Relaxed structures: Fm-3m Na2O(111) on Fm-3m CeO2(111)

1 cell of Na2O(111) on 1 of CeO2(111), with [01-1] along [10-1]; the film is strained by −0.7% and −0.7% in the plane and +0.7% along its normal. The learned potential PET-MAD placed the film on the substrate, for up to three pairs of terminations. DFT then relaxed up to 6 Å on each side of the interface, with the rest of the substrate held and the rest of the film rigid, and the same atoms of each slab alone.

The interface (6 Ce, 12 Na and 18 O atoms), relaxed in r2SCAN+rVV10:
36
Lattice="3.8341 0 0 -1.917 3.3204 0 0 0 50.4" pbc="T T F"
O 0.004 0.002 7.417
Ce 1.919 1.106 8.172
O 0.002 2.215 8.97
O 1.918 1.107 10.491
Ce -0.002 2.216 11.287
O 0 0 12.061
O 0 2.214 13.624
Ce 0 0 14.406
O 1.917 1.107 15.189
O 0 0 16.754
Ce 1.917 1.107 17.537
O 0 2.214 18.32
O 1.917 1.107 19.883
Ce 0 2.214 20.666
O 0 0.001 21.447
O -0.001 2.215 23.016
Ce -0.001 0.001 23.779
O 1.917 1.108 24.532
Na -0.001 2.215 25.829
O -0.001 0.001 26.456
Na 1.916 1.108 27.131
Na -0.001 0.002 28.793
O 1.916 1.109 29.569
Na -0.001 2.215 30.366
Na 1.916 1.109 31.956
O -0.002 2.215 32.751
Na 3.833 0.002 33.545
Na -0.002 2.215 35.131
O 3.833 0.002 35.925
Na 1.916 1.109 36.719
Na 3.833 0.002 38.305
O 1.918 1.111 39.096
Na 0.001 2.214 39.884
Na 1.92 1.113 41.462
O 0.002 2.22 42.274
Na 0.005 0.004 43.105

The strained slab of Fm-3m Na2O(111) alone (12 Na and 6 O atoms), relaxed in r2SCAN+rVV10:
18
Lattice="3.8341 0 0 -1.917 3.3204 0 0 0 30.72" pbc="T T F"
Na 0.007 2.217 6.588
O 0.007 0.003 7.411
Na 1.923 1.11 8.207
Na 0.005 0.004 9.791
O 1.922 1.111 10.593
Na 0.004 2.218 11.389
Na 1.919 1.112 12.972
O 0.002 2.218 13.767
Na 0.002 0.005 14.56
Na 0.002 2.219 16.147
O 0.002 0.005 16.941
Na 1.919 1.112 17.735
Na 0.002 0.005 19.321
O 1.922 1.114 20.112
Na 0.004 2.217 20.9
Na 1.923 1.117 22.478
O 0.006 2.223 23.29
Na 0.009 0.007 24.121
